Relaxed surfaces of Ni3In (Pm-3m)

Miller indices refer to the conventional cell with roughly a = 3.7 Å. A slab's termination, or an adsorbate's site, needn't be the most stable one. Unless it was free, the lattice is the bulk crystal's, which may come from another functional.

A (111) slab (4 In and 12 Ni atoms, net moment 3.7 μB), relaxed in RPBE:
16
Lattice="5.3484 0 0 2.6742 4.6318 0 0 0 20.8904" pbc="T T F"
In 0 0 6.897
Ni 2.674 0.063 7.323
Ni 1.392 2.284 7.323
Ni 3.956 2.284 7.323
Ni 1.287 0.743 9.335
Ni 4.062 0.743 9.335
Ni 2.674 3.146 9.335
In 5.348 3.088 9.435
In 2.674 1.544 11.456
Ni 5.348 1.486 11.555
Ni 3.961 3.889 11.555
Ni 6.736 3.889 11.555
Ni 4.066 2.348 13.567
Ni 6.631 2.348 13.567
Ni 5.348 4.568 13.567
In 0 0 13.994

A (111) slab with N added as an adsorbate (4 In, 1 N and 12 Ni atoms, net moment 2.3 μB), relaxed in RPBE with the first 8 atoms held:
17
Lattice="5.3484 0 0 2.6742 4.6318 0 0 0 20.8904" pbc="T T F"
In 0 0 5.647
Ni 2.674 0.063 6.073
Ni 1.392 2.284 6.073
Ni 3.956 2.284 6.073
Ni 1.287 0.743 8.085
Ni 4.062 0.743 8.085
Ni 2.674 3.146 8.085
In 5.348 3.088 8.185
In 2.675 1.543 10.236
Ni 5.35 1.514 10.296
Ni 3.987 3.874 10.295
Ni 6.712 3.874 10.296
Ni 4.066 2.343 12.487
Ni 6.638 2.343 12.489
Ni 5.352 4.571 12.487
In 2.678 4.63 12.573
N 5.351 3.086 13.461

A (111) slab with N added as an adsorbate (4 In, 1 N and 12 Ni atoms, net moment 2.3 μB), relaxed in RPBE with the first 8 atoms held:
17
Lattice="5.3484 0 0 2.6742 4.6318 0 0 0 20.8904" pbc="T T F"
In 0 0 5.647
Ni 2.674 0.063 6.073
Ni 1.392 2.284 6.073
Ni 3.956 2.284 6.073
Ni 1.287 0.743 8.085
Ni 4.062 0.743 8.085
Ni 2.674 3.146 8.085
In 5.348 3.088 8.185
In 2.674 1.544 10.193
Ni 5.348 1.524 10.326
Ni 3.994 3.87 10.326
Ni 6.703 3.87 10.326
Ni 4.028 2.325 12.472
Ni 6.669 2.325 12.472
Ni 5.348 4.613 12.472
In 0 0 12.581
N 2.674 1.544 13.323
